Relaxed point defects in SbPO5 (C2/c)

Each is one defect in a periodic cell, named by the atoms that it adds and removes. Nearby atoms may have rearranged, and its site needn't be the most stable one. Unless it was free, the lattice is the bulk crystal's, which may come from another functional.

One interstitial P atom (O50P11Sb10, charge +5), loosely relaxed in r2SCAN+rVV10:
71
Lattice="-6.4719 -4.0296 6.2837 -7.0191 -4.0296 -6.3823 3.0991 -8.0593 -6.3084" pbc="T T T"
P -4.73 -10.708 -11.042
O -4.031 -11.72 -10.112
O -6.856 -12.495 -8.858
O -3.666 -8.417 -8.845
O -2.15 -10.446 -8.555
P -6.125 -13.465 -7.934
P -2.901 -9.311 -7.921
O 0.385 -8.857 -7.842
O -6.172 -8.512 -7.761
O -4.136 -10.139 -7
O -5.344 -12.576 -6.907
O -2.167 -8.582 -6.836
Sb -7.5 -7.67 -6.7
Sb -0.294 -8.011 -6.246
O -8.471 -11.635 -5.879
O -3.598 -6.099 -5.807
O -6.559 -9.974 -5.74
P -5.003 -9.803 -5.7
O 1.531 -7.472 -5.721
O -0.014 -9.85 -5.496
O -10.155 -13.846 -5.435
O -4.835 -8.322 -5.364
O -4.491 -11.037 -4.887
P -7.753 -10.814 -4.863
O -7.651 -7.3 -4.881
O -1.062 -7.273 -4.674
P -4.288 -6.847 -4.685
O -8.638 -9.74 -4.288
O -5.471 -6.036 -4.177
O -2.003 -9.836 -3.948
O -7 -11.598 -3.825
O 1.319 -5.817 -3.801
O -3.511 -7.442 -3.557
Sb -5.292 -4.159 -3.334
Sb -8.505 -8.036 -3.249
Sb -5.26 -12.087 -3.04
Sb -1.679 -8.058 -3.043
O -3.438 -4.669 -2.794
O -6.677 -8.543 -2.678
O -11.727 -10.192 -2.515
O -4.953 -10.283 -2.383
O -8.236 -6.249 -2.45
O -1.521 -6.228 -2.203
O -9.256 -8.845 -1.689
P -2.73 -5.444 -1.686
O -5.909 -4.958 -1.707
P -5.997 -9.412 -1.609
O -2.537 -8.879 -1.545
O -7.024 -10.319 -0.919
O -11.924 -8.279 -0.923
O -10.198 -6.275 -0.852
O -3.664 -6.309 -0.856
O -0.291 -1.845 -0.921
O -2.196 -4.33 -0.706
O -5.243 -8.561 -0.599
Sb -10.1 -8.13 -0.134
Sb -6.564 -4.291 -0.095
Sb -3.385 -8.106 -0.026
O -4.929 -3.517 0.564
O -8.302 -7.678 0.674
O -6.469 -5.93 0.89
O -10.952 -7.412 1.428
O -4.118 -7.275 1.542
P -7.589 -6.744 1.625
P -4.115 -2.654 1.588
O -8.554 -5.691 2.222
O -3.337 -3.605 2.493
O -6.862 -7.532 2.723
Sb -4.942 -7.982 3.101
O -6.427 -4.364 3.447
P -5.645 -5.161 4.519

One interstitial P atom (O50P11Sb10, charge +4, atomic moments summing to 0.8 μB), loosely relaxed in r2SCAN+rVV10:
71
Lattice="-6.4719 -4.0296 6.2837 -7.0191 -4.0296 -6.3823 3.0991 -8.0593 -6.3084" pbc="T T T"
P -4.733 -10.707 -11.058
O -4.046 -11.731 -10.14
O -6.879 -12.554 -8.899
O -3.666 -8.425 -8.838
O -2.265 -10.514 -8.458
P -6.125 -13.46 -7.922
P -2.983 -9.332 -7.852
O 0.382 -8.831 -7.905
O -6.191 -8.497 -7.79
O -5.347 -12.567 -6.947
O -4.229 -9.998 -6.944
O -2.171 -8.595 -6.823
Sb -7.477 -7.666 -6.685
Sb -0.292 -8.027 -6.273
O -8.483 -11.617 -5.882
O -6.623 -9.918 -5.766
O -3.606 -6.087 -5.821
O 1.527 -7.45 -5.748
P -5.052 -9.736 -5.647
O 0.063 -9.826 -5.488
O -10.152 -13.846 -5.448
O -4.969 -8.213 -5.375
P -7.769 -10.781 -4.873
O -7.669 -7.292 -4.869
O -4.573 -10.801 -4.702
O -1.052 -7.279 -4.696
P -4.317 -6.836 -4.711
O -8.664 -9.723 -4.278
O -5.484 -6.005 -4.217
O -1.986 -9.846 -4.022
O -7.014 -11.565 -3.835
O 1.321 -5.81 -3.816
O -3.522 -7.45 -3.599
Sb -5.309 -4.168 -3.334
Sb -8.485 -8.031 -3.213
Sb -5.242 -12.033 -3.099
Sb -1.684 -8.087 -3.086
O -3.425 -4.663 -2.807
O -6.652 -8.579 -2.677
O -11.726 -10.18 -2.52
O -8.215 -6.262 -2.41
O -4.932 -10.315 -2.232
O -1.521 -6.251 -2.237
O -5.863 -5.13 -1.789
O -9.237 -8.847 -1.66
P -2.707 -5.442 -1.711
P -5.998 -9.416 -1.559
O -2.553 -8.87 -1.566
O -7.05 -10.297 -0.875
O -11.935 -8.272 -0.927
O -3.634 -6.303 -0.86
O -0.292 -1.84 -0.923
O -10.198 -6.283 -0.838
O -2.158 -4.336 -0.735
O -5.262 -8.529 -0.563
Sb -10.116 -8.127 -0.124
Sb -6.441 -4.439 -0.123
Sb -3.383 -8.104 -0.026
O -4.693 -3.627 0.571
O -6.447 -6.191 0.737
O -8.366 -7.778 0.776
O -10.987 -7.396 1.435
O -4.08 -7.27 1.555
P -7.575 -6.792 1.607
P -4.042 -2.665 1.571
O -8.47 -5.64 2.137
O -3.286 -3.51 2.6
O -6.867 -7.532 2.757
Sb -4.936 -7.977 3.096
O -6.421 -4.36 3.433
P -5.653 -5.154 4.511

O in place of one Sb atom (O51P10Sb9, charge +1, atomic moments summing to 1.7 μB), loosely relaxed in r2SCAN+rVV10:
70
Lattice="-6.4719 -4.0296 6.2837 -7.0191 -4.0296 -6.3823 3.0991 -8.0593 -6.3084" pbc="T T T"
P -4.506 -10.729 -11.272
O -3.87 -11.461 -10.082
Sb -5.416 -8.086 -9.498
O -3.577 -8.501 -8.908
O -7.239 -12.479 -8.729
O -1.818 -10.276 -8.628
O -6.289 -8.904 -8.021
P -6.355 -13.428 -7.919
P -2.821 -9.382 -7.889
O 0.428 -8.694 -7.894
O -3.845 -10.245 -7.133
O -5.527 -12.593 -6.949
O -2.089 -8.436 -6.927
Sb -7.037 -8.138 -6.417
Sb -0.237 -7.982 -6.248
O -9.863 -14.19 -5.861
O -5.206 -7.546 -5.879
O -8.719 -11.545 -5.784
O -6.775 -9.955 -5.608
O 1.632 -7.699 -5.644
O -0.05 -9.809 -5.452
O -3.387 -5.857 -5.53
O -4.374 -11.441 -4.78
P -7.748 -10.809 -4.785
O -7.709 -7.407 -4.779
P -4.46 -6.712 -4.835
O -1.074 -7.317 -4.653
O 1.57 -5.598 -4.331
O -7.029 -11.951 -4.088
O -5.41 -5.809 -4.041
O -2.032 -9.961 -3.888
O -3.769 -7.712 -3.896
O -8.543 -9.952 -3.81
Sb -5.224 -12.202 -3.249
Sb -8.559 -8.029 -3.2
Sb -5.155 -4.001 -3.196
Sb -1.999 -8.129 -3.149
O -5.35 -10.273 -2.841
O -3.314 -4.457 -2.592
O -11.797 -10.288 -2.469
O -8.515 -6.161 -2.533
O -6.733 -8.238 -2.332
O -1.864 -6.451 -2.159
P -5.86 -9.341 -1.782
O -3.302 -9.155 -1.659
O -9.375 -8.818 -1.664
O -6.047 -4.767 -1.693
P -2.769 -5.388 -1.492
O -4.523 -8.492 -1.356
O -10.411 -6.318 -0.883
O -0.309 -2.318 -0.863
O -3.955 -5.98 -0.76
O -6.547 -10.071 -0.632
O -11.977 -8.662 -0.597
O -1.874 -4.583 -0.54
Sb -10.127 -8.095 -0.064
Sb -6.747 -4.038 -0.086
O -8.264 -7.591 0.477
O -4.907 -3.502 0.502
O -3.341 -7.454 0.69
O -6.486 -5.844 0.727
O -10.829 -7.3 1.52
P -7.449 -6.775 1.469
P -4.131 -2.707 1.543
O -3.874 -6.886 1.731
O -6.617 -7.727 2.325
O -8.395 -5.988 2.393
O -3.365 -3.692 2.428
O -6.504 -4.419 3.852
P -5.761 -5.409 4.75

O in place of one Sb atom (O51P10Sb9, charge +3, atomic moments summing to 1.7 μB), loosely relaxed in r2SCAN+rVV10:
70
Lattice="-6.4719 -4.0296 6.2837 -7.0191 -4.0296 -6.3823 3.0991 -8.0593 -6.3084" pbc="T T T"
P -4.598 -10.66 -11.301
O -3.953 -11.46 -10.201
Sb -5.526 -8.113 -9.353
O -3.642 -8.498 -8.957
O -7.153 -12.536 -8.818
O -1.9 -10.298 -8.67
P -6.327 -13.413 -7.861
P -2.901 -9.409 -7.924
O -6.337 -8.948 -7.891
O 0.453 -8.807 -7.923
O -3.946 -10.26 -7.195
O -5.573 -12.511 -6.893
O -2.178 -8.505 -6.929
Sb -0.327 -8.032 -6.371
Sb -3.704 -12.053 -6.343
Sb -7.029 -8.059 -6.301
O -9.79 -14.172 -5.871
O 1.545 -7.434 -5.844
O -8.893 -11.412 -5.657
O -5.173 -7.622 -5.731
O -6.83 -9.855 -5.492
O -0.055 -9.784 -5.484
O -3.399 -5.862 -5.458
O -7.863 -7.255 -4.793
O -4.421 -11.306 -4.737
P -7.821 -10.684 -4.68
O -0.969 -7.218 -4.745
P -4.448 -6.713 -4.731
O -4.361 -3.324 -4.683
O -7.093 -11.8 -3.967
O -2.116 -9.816 -4.048
O -5.481 -5.833 -4.014
O -8.704 -9.844 -3.779
O -3.717 -7.603 -3.683
Sb -1.837 -8.037 -3.28
Sb -5.21 -12.115 -3.206
Sb -8.647 -7.948 -3.187
Sb -5.246 -4.045 -3.164
O -11.697 -10.277 -2.574
O -6.76 -8.396 -2.627
O -3.475 -4.719 -2.453
O -5.116 -10.261 -2.395
O -8.427 -6.162 -2.393
O -1.703 -6.464 -2.125
P -6.136 -9.386 -1.658
O -2.645 -9.467 -1.643
O -9.373 -8.755 -1.621
O -6.106 -4.772 -1.641
P -2.633 -5.442 -1.445
O -7.128 -10.282 -0.919
O -0.201 -2.335 -0.923
O -10.383 -6.27 -0.786
O -11.922 -8.657 -0.643
O -5.488 -8.411 -0.626
O -3.105 -9.092 -0.51
O -3.638 -6.353 -0.539
O -1.863 -4.536 -0.525
Sb -10.094 -8.087 -0.003
O -8.239 -7.585 0.542
O -4.927 -3.494 0.496
O -3.158 -6.596 0.781
O -6.476 -5.789 0.783
P -7.459 -6.711 1.513
P -4.177 -2.644 1.514
O -4.848 -9.438 1.873
O -6.644 -7.659 2.422
O -8.433 -5.892 2.37
O -3.464 -3.549 2.517
O -6.451 -4.433 3.794
P -5.684 -5.395 4.687

O in place of one Sb atom (O51P10Sb9, charge -1, atomic moments summing to 1.7 μB), loosely relaxed in r2SCAN+rVV10:
70
Lattice="-6.4719 -4.0296 6.2837 -7.0191 -4.0296 -6.3823 3.0991 -8.0593 -6.3084" pbc="T T T"
P -4.585 -10.685 -11.195
O -3.965 -11.715 -10.2
Sb -5.522 -8.151 -9.463
O -7.009 -12.517 -8.882
O -3.649 -8.446 -8.866
O -1.932 -10.276 -8.757
P -6.267 -13.459 -7.939
P -2.893 -9.415 -7.934
O -6.33 -8.878 -7.929
O 0.527 -8.858 -7.915
O -3.926 -10.308 -7.225
O -5.488 -12.63 -6.917
O -2.118 -8.615 -6.901
Sb -0.245 -8.05 -6.354
Sb -7.031 -8.064 -6.339
O -8.273 -11.482 -6.033
O -5.161 -7.477 -5.901
O 1.591 -7.5 -5.787
O -10.019 -13.827 -5.49
O 0.009 -9.852 -5.525
O -3.347 -5.812 -5.515
O -6.595 -9.716 -5.388
P -7.68 -10.739 -4.907
O -4.353 -11.343 -4.762
O -7.79 -7.245 -4.796
P -4.384 -6.717 -4.826
O -1.005 -7.327 -4.743
O -8.739 -9.886 -4.122
O -2.004 -9.896 -4.033
O -5.364 -5.864 -4.01
O 1.383 -5.831 -3.969
O -3.661 -7.703 -3.923
O -6.994 -11.637 -3.848
Sb -8.546 -8.111 -3.252
Sb -5.191 -12.032 -3.171
Sb -1.829 -8.085 -3.195
Sb -5.23 -4.042 -3.227
O -6.738 -8.546 -2.627
O -11.754 -10.322 -2.525
O -3.398 -4.458 -2.487
O -8.399 -6.286 -2.426
O -4.972 -10.257 -2.312
O -1.724 -6.293 -2.344
O -9.395 -8.827 -1.687
O -6.04 -4.782 -1.662
O -2.688 -8.879 -1.647
P -6.042 -9.402 -1.53
P -2.675 -5.417 -1.518
O -7.126 -10.433 -1.041
O -10.391 -6.288 -0.904
O -0.258 -2.29 -0.898
O -3.824 -6.177 -0.823
O -11.945 -8.644 -0.658
O -1.853 -4.572 -0.539
O -5.501 -8.616 -0.421
Sb -10.104 -8.069 -0.089
Sb -6.743 -4.031 -0.057
O -3.553 -7.634 0.494
O -8.264 -7.535 0.493
O -4.872 -3.527 0.459
O -6.447 -5.819 0.776
O -10.834 -7.344 1.517
O -3.997 -7.132 1.54
P -7.481 -6.697 1.495
P -4.107 -2.698 1.496
O -8.428 -5.822 2.316
O -6.72 -7.655 2.426
O -3.376 -3.644 2.445
O -6.424 -4.455 3.748
P -5.71 -5.411 4.688

O in place of one Sb atom (O51P10Sb9, charge -3), loosely relaxed in r2SCAN+rVV10:
70
Lattice="-6.4719 -4.0296 6.2837 -7.0191 -4.0296 -6.3823 3.0991 -8.0593 -6.3084" pbc="T T T"
P -4.575 -10.766 -11.181
O -3.979 -11.872 -10.229
O -6.954 -12.493 -8.894
O -2.033 -10.261 -8.805
O -3.69 -8.389 -8.765
P -6.27 -13.448 -7.951
O -6.334 -8.791 -8.017
P -2.948 -9.414 -7.918
O 0.466 -8.858 -7.909
O -3.969 -10.334 -7.216
O -5.478 -12.693 -6.874
O -2.137 -8.694 -6.854
Sb -7.011 -8.036 -6.396
Sb -0.282 -8.08 -6.303
O -8.024 -11.384 -6.141
O -5.176 -7.334 -6.021
O 1.555 -7.56 -5.772
O 0.024 -9.909 -5.556
O -10.015 -13.945 -5.478
O -3.311 -5.783 -5.545
O -6.452 -9.6 -5.344
P -7.544 -10.677 -4.963
P -4.349 -6.72 -4.889
O -7.719 -7.224 -4.805
O -4.35 -11.361 -4.742
O -1.042 -7.408 -4.673
O -8.621 -9.848 -4.166
O -3.659 -7.807 -4.128
O -1.952 -9.971 -4.019
O -5.262 -5.9 -3.962
O -6.955 -11.602 -3.864
O 1.424 -5.957 -3.871
Sb -8.507 -8.097 -3.277
Sb -5.242 -4.056 -3.227
Sb -5.196 -12.028 -3.137
Sb -1.908 -8.135 -3.084
O -11.814 -10.277 -2.577
O -6.747 -8.519 -2.524
O -8.4 -6.292 -2.427
O -1.868 -6.195 -2.425
O -5.046 -10.276 -2.256
O -3.464 -4.325 -2.344
O -9.411 -8.804 -1.724
O -6.087 -4.783 -1.665
O -2.75 -8.806 -1.631
P -2.734 -5.384 -1.472
P -6.096 -9.435 -1.443
O -7.205 -10.484 -1.023
O -10.413 -6.286 -0.944
O -0.299 -2.245 -0.916
O -11.957 -8.64 -0.656
O -3.88 -6.098 -0.716
O -1.847 -4.581 -0.493
O -5.596 -8.711 -0.278
Sb -10.126 -8.054 -0.115
Sb -6.746 -4.048 -0.039
O -8.295 -7.465 0.43
O -3.493 -7.47 0.38
O -4.872 -3.556 0.433
O -6.437 -5.825 0.816
O -10.805 -7.373 1.53
P -7.511 -6.697 1.488
P -4.093 -2.742 1.481
O -3.686 -7.182 1.62
O -8.435 -5.818 2.329
O -6.806 -7.709 2.389
O -3.33 -3.719 2.373
Sb -4.961 -8.135 3.043
O -6.443 -4.393 3.782
P -5.722 -5.393 4.674

O in place of one Sb atom (O51P10Sb9, charge -5), loosely relaxed in r2SCAN+rVV10:
70
Lattice="-6.4719 -4.0296 6.2837 -7.0191 -4.0296 -6.3823 3.0991 -8.0593 -6.3084" pbc="T T T"
P -4.534 -10.83 -11.245
O -3.944 -11.879 -10.216
O -6.919 -12.472 -8.935
O -2.111 -10.2 -8.814
O -3.699 -8.273 -8.486
P -6.261 -13.425 -7.974
O -6.287 -8.785 -8.049
O 0.363 -8.842 -7.952
P -2.961 -9.405 -7.827
O -3.98 -10.348 -7.16
O -5.476 -12.683 -6.882
O -2.123 -8.77 -6.736
O -8.014 -11.084 -6.451
Sb -7.049 -8.144 -6.39
Sb -0.3 -8.085 -6.289
O -5.213 -7.386 -5.981
O -9.997 -14.24 -5.787
O 1.507 -7.68 -5.708
O 0.006 -9.917 -5.569
O -3.365 -5.779 -5.588
O -6.68 -9.602 -5.166
P -7.951 -10.815 -4.99
P -4.389 -6.708 -4.895
O -4.368 -11.399 -4.754
O -7.776 -7.182 -4.843
O -1.042 -7.356 -4.685
O -9.312 -12.02 -4.605
O -2.014 -9.873 -4.089
O -8.836 -9.798 -4.116
O -3.675 -7.753 -4.099
O -7.087 -11.736 -4.008
O -5.29 -5.858 -3.989
O 1.6 -5.917 -3.913
Sb -11.83 -12.116 -3.32
Sb -8.529 -8.061 -3.313
Sb -5.32 -12.046 -3.216
Sb -5.209 -4.02 -3.234
Sb -1.908 -8.02 -3.063
O -11.878 -10.179 -2.64
O -1.841 -6.049 -2.597
O -6.806 -8.468 -2.47
O -3.408 -4.176 -2.493
O -5.15 -10.283 -2.376
O -8.381 -6.272 -2.424
O -9.42 -8.76 -1.727
O -2.682 -8.829 -1.659
O -6.061 -4.749 -1.674
P -2.762 -5.316 -1.578
P -6.115 -9.436 -1.473
O -7.222 -10.475 -1.011
O -10.406 -6.251 -0.958
O -3.77 -6.102 -0.887
O -0.291 -2.284 -0.902
O -11.988 -8.631 -0.67
O -1.867 -4.433 -0.643
O -5.5 -8.765 -0.336
Sb -10.161 -8.029 -0.137
Sb -6.735 -4.075 -0.042
O -8.291 -7.51 0.443
O -4.88 -3.579 0.48
O -6.432 -5.851 0.77
O -10.82 -7.321 1.493
P -7.464 -6.749 1.475
P -4.136 -2.691 1.501
O -3.617 -7.487 1.581
O -6.675 -7.74 2.315
O -8.387 -5.881 2.335
O -3.393 -3.593 2.477
O -6.578 -4.362 3.85
P -5.795 -5.376 4.674

O in place of one Sb atom (O51P10Sb9, charge +2, atomic moments summing to 0.9 μB), loosely relaxed in r2SCAN+rVV10:
70
Lattice="-6.4719 -4.0296 6.2837 -7.0191 -4.0296 -6.3823 3.0991 -8.0593 -6.3084" pbc="T T T"
P -4.565 -10.7 -11.234
O -4.018 -11.586 -10.106
Sb -5.528 -8.147 -9.357
O -3.636 -8.471 -8.921
O -7.15 -12.488 -8.774
O -1.909 -10.298 -8.685
P -6.334 -13.409 -7.86
P -2.886 -9.404 -7.916
O -6.339 -8.944 -7.874
O 0.446 -8.786 -7.937
O -3.926 -10.271 -7.191
O -5.548 -12.55 -6.878
O -2.143 -8.52 -6.921
Sb -0.285 -7.998 -6.358
Sb -3.678 -12.071 -6.345
Sb -7.032 -8.058 -6.303
O -5.169 -7.617 -5.758
O 1.574 -7.471 -5.802
O -8.936 -11.392 -5.654
O -9.811 -14.124 -5.648
O -6.853 -9.871 -5.521
O -0.022 -9.788 -5.511
O -3.403 -5.851 -5.48
O -4.397 -11.329 -4.751
O -7.822 -7.285 -4.764
P -4.444 -6.71 -4.753
P -7.82 -10.715 -4.699
O -0.996 -7.235 -4.736
O -4.35 -3.322 -4.679
O 1.519 -5.577 -4.234
O -7.084 -11.855 -4.045
O -2.046 -9.844 -4.041
O -5.476 -5.841 -4.028
O -8.637 -9.881 -3.74
O -3.713 -7.607 -3.726
Sb -1.845 -8.049 -3.255
Sb -5.218 -12.119 -3.227
Sb -8.607 -7.976 -3.157
Sb -5.278 -4.049 -3.188
O -11.727 -10.298 -2.565
O -5.173 -10.242 -2.537
O -6.785 -8.33 -2.481
O -3.488 -4.683 -2.474
O -8.463 -6.161 -2.414
O -1.731 -6.429 -2.131
O -2.834 -9.325 -1.762
P -6.058 -9.369 -1.635
O -9.424 -8.761 -1.627
O -6.071 -4.797 -1.627
P -2.646 -5.397 -1.462
O -7.083 -10.269 -0.915
O -0.222 -2.325 -0.907
O -10.413 -6.259 -0.802
O -3.345 -8.892 -0.714
O -11.94 -8.657 -0.644
O -5.198 -8.583 -0.641
O -1.866 -4.48 -0.559
O -3.648 -6.26 -0.518
Sb -10.119 -8.071 -0.01
O -8.242 -7.572 0.516
O -4.9 -3.494 0.474
O -3.146 -6.465 0.794
O -6.453 -5.803 0.789
P -7.451 -6.721 1.501
P -4.129 -2.659 1.493
O -6.646 -7.68 2.404
O -8.419 -5.908 2.367
O -3.407 -3.592 2.463
O -6.461 -4.44 3.788
P -5.703 -5.397 4.69

O in place of one Sb atom (O51P10Sb9, charge -2, atomic moments summing to 2.6 μB), loosely relaxed in r2SCAN+rVV10:
70
Lattice="-6.4719 -4.0296 6.2837 -7.0191 -4.0296 -6.3823 3.0991 -8.0593 -6.3084" pbc="T T T"
P -4.57 -10.774 -11.16
O -3.963 -11.783 -10.135
Sb -5.507 -8.155 -9.495
O -6.975 -12.493 -8.911
O -1.942 -10.26 -8.76
O -3.65 -8.436 -8.831
P -6.259 -13.446 -7.962
P -2.9 -9.417 -7.92
O -6.304 -8.86 -7.941
O 0.515 -8.873 -7.92
O -3.929 -10.315 -7.211
O -5.479 -12.634 -6.925
O -2.12 -8.634 -6.875
Sb -7.062 -8.059 -6.369
Sb -0.244 -8.071 -6.353
O -8.25 -11.496 -6.02
O -5.192 -7.452 -5.91
O 1.579 -7.592 -5.738
O -9.994 -14.004 -5.529
O -0.011 -9.854 -5.489
O -3.36 -5.799 -5.544
O -6.601 -9.699 -5.394
P -7.681 -10.728 -4.909
O -4.371 -11.345 -4.767
O -7.796 -7.25 -4.803
O -1.002 -7.315 -4.762
P -4.387 -6.711 -4.846
O -8.746 -9.875 -4.123
O -3.637 -7.713 -3.992
O -5.335 -5.869 -3.986
O -1.985 -9.865 -3.938
O 1.426 -5.871 -3.948
O -6.994 -11.608 -3.828
Sb -8.544 -8.108 -3.254
Sb -5.197 -12.043 -3.179
Sb -1.817 -7.997 -3.174
Sb -5.183 -4.042 -3.213
O -6.745 -8.566 -2.628
O -3.316 -4.326 -2.59
O -11.771 -10.326 -2.508
O -8.385 -6.281 -2.431
O -1.675 -6.186 -2.448
O -4.981 -10.285 -2.306
O -9.384 -8.816 -1.682
O -2.68 -8.789 -1.646
P -2.706 -5.371 -1.587
O -6 -4.758 -1.638
P -6.049 -9.422 -1.527
O -7.134 -10.458 -1.048
O -3.757 -6.182 -0.964
O -10.392 -6.279 -0.942
O -0.275 -2.263 -0.889
O -11.957 -8.619 -0.676
O -1.855 -4.526 -0.591
O -5.519 -8.642 -0.412
Sb -10.121 -8.048 -0.099
Sb -6.737 -4.042 -0.048
O -8.277 -7.528 0.489
O -4.901 -3.502 0.528
O -3.541 -7.82 0.637
O -6.458 -5.821 0.79
O -10.869 -7.335 1.488
P -7.491 -6.705 1.503
O -4.103 -7.152 1.586
P -4.125 -2.679 1.557
O -8.448 -5.822 2.307
O -6.742 -7.661 2.44
O -3.385 -3.632 2.488
O -6.434 -4.458 3.735
P -5.717 -5.407 4.684

O in place of one Sb atom (O51P10Sb9, charge -4, atomic moments summing to 0.9 μB), loosely relaxed in r2SCAN+rVV10:
70
Lattice="-6.4719 -4.0296 6.2837 -7.0191 -4.0296 -6.3823 3.0991 -8.0593 -6.3084" pbc="T T T"
P -4.643 -10.821 -11.025
O -3.948 -11.951 -10.195
O -6.897 -12.558 -8.977
O -1.998 -10.256 -8.793
O -3.66 -8.395 -8.725
P -6.226 -13.469 -7.985
O -6.311 -8.825 -7.963
P -2.911 -9.416 -7.901
O 0.503 -8.857 -7.907
O -3.923 -10.33 -7.18
O -5.456 -12.671 -6.926
O -2.087 -8.698 -6.847
Sb -7.071 -8.035 -6.417
Sb -0.24 -8.106 -6.294
O -8.04 -11.509 -6.046
O -5.224 -7.355 -5.97
O 1.592 -7.581 -5.741
O -3.349 -5.787 -5.553
O -6.532 -9.62 -5.367
O -10.167 -13.836 -5.195
P -7.587 -10.696 -4.927
P -4.372 -6.726 -4.873
O -4.373 -11.35 -4.763
O -7.767 -7.256 -4.804
O -1.026 -7.412 -4.71
O -8.701 -9.864 -4.182
O -1.97 -9.936 -4.058
O -3.65 -7.799 -4.119
O -5.263 -5.896 -3.943
O -6.96 -11.516 -3.764
O 1.298 -6.163 -3.687
Sb -8.518 -8.128 -3.262
Sb 1.505 -4.216 -3.222
Sb -5.172 -4.046 -3.227
Sb -5.183 -12.023 -3.147
Sb -1.874 -8.075 -3.089
O -6.741 -8.589 -2.57
O -1.711 -6.105 -2.587
O -3.276 -4.165 -2.643
O -11.811 -10.336 -2.493
O -8.33 -6.339 -2.398
O -4.984 -10.288 -2.236
O -9.391 -8.837 -1.7
P -2.708 -5.314 -1.703
O -6.033 -4.743 -1.659
O -2.633 -8.808 -1.63
P -6.047 -9.433 -1.451
O -3.841 -6.067 -1.178
O -7.135 -10.474 -0.977
O -10.375 -6.296 -0.977
O -0.32 -2.216 -0.877
O -11.983 -8.597 -0.688
O -1.87 -4.546 -0.608
O -5.54 -8.646 -0.331
Sb -10.149 -8.056 -0.122
Sb -6.724 -4.058 -0.04
O -8.325 -7.497 0.469
O -4.851 -3.607 0.481
O -3.41 -7.449 0.622
O -6.492 -5.836 0.812
O -3.059 -1.884 0.752
O -10.932 -7.327 1.438
P -7.558 -6.697 1.521
P -4.096 -2.738 1.504
O -4.054 -6.975 1.597
O -8.516 -5.768 2.275
O -6.873 -7.646 2.484
O -3.347 -3.676 2.453
O -6.44 -4.454 3.723
P -5.725 -5.418 4.672

O in place of one Sb atom (O51P10Sb9, charge -6, atomic moments summing to 0.9 μB), loosely relaxed in r2SCAN+rVV10:
70
Lattice="-6.4719 -4.0296 6.2837 -7.0191 -4.0296 -6.3823 3.0991 -8.0593 -6.3084" pbc="T T T"
P -4.527 -10.975 -11.229
O -5.365 -10.212 -10.192
O -6.953 -12.433 -8.908
O -2.186 -10.251 -8.851
O -3.732 -8.31 -8.563
P -6.301 -13.41 -7.966
O -6.305 -8.783 -8.043
O 0.338 -8.82 -7.977
P -3.015 -9.415 -7.87
O -7.374 -14.29 -7.295
O -3.998 -10.365 -7.152
O -5.506 -12.677 -6.876
O -2.13 -8.805 -6.781
O -7.884 -10.984 -6.48
Sb -7.039 -8.108 -6.43
Sb -0.315 -8.104 -6.312
O -5.219 -7.301 -5.997
O 1.52 -7.734 -5.792
O -9.992 -14.308 -5.722
O -3.332 -5.762 -5.6
O -6.584 -9.512 -5.156
O -10.222 -11.728 -5.065
P -7.767 -10.727 -5.018
P -4.33 -6.725 -4.917
O -7.758 -7.178 -4.838
O -8.996 -12.069 -4.682
O -4.3 -11.342 -4.723
O -1.019 -7.377 -4.685
O -3.6 -7.846 -4.24
O -8.757 -9.804 -4.146
O -6.945 -11.585 -3.986
O -1.949 -9.908 -4.029
O -6.995 -4.08 -4.042
O -5.134 -5.954 -3.867
Sb -8.519 -8.066 -3.318
Sb -5.254 -11.977 -3.166
Sb -5.217 -4.074 -3.218
Sb -1.914 -8.02 -3.068
O -11.848 -10.08 -2.594
O -1.923 -6.054 -2.599
O -8.446 -6.252 -2.452
O -6.811 -8.421 -2.396
O -3.44 -4.14 -2.41
O -5.132 -10.217 -2.291
O -2.739 -8.771 -1.657
O -9.448 -8.744 -1.75
O -6.111 -4.779 -1.655
P -2.788 -5.303 -1.54
P -6.128 -9.404 -1.402
O -7.235 -10.457 -0.984
O -0.305 -2.236 -0.886
O -3.8 -6.078 -0.838
O -12.032 -8.594 -0.579
O -1.882 -4.436 -0.61
O -5.547 -8.746 -0.236
Sb -10.199 -8.014 -0.152
Sb -6.756 -4.09 -0.013
O -8.388 -7.344 0.32
O -4.893 -3.576 0.466
O -3.099 -1.875 0.722
O -6.513 -5.855 0.883
O -10.789 -7.369 1.532
P -7.666 -6.701 1.521
P -4.124 -2.722 1.489
O -8.578 -5.702 2.247
O -3.367 -3.665 2.408
O -7.17 -7.737 2.454
Sb -4.936 -8.162 2.876
O -6.569 -4.292 3.915
P -5.77 -5.347 4.699
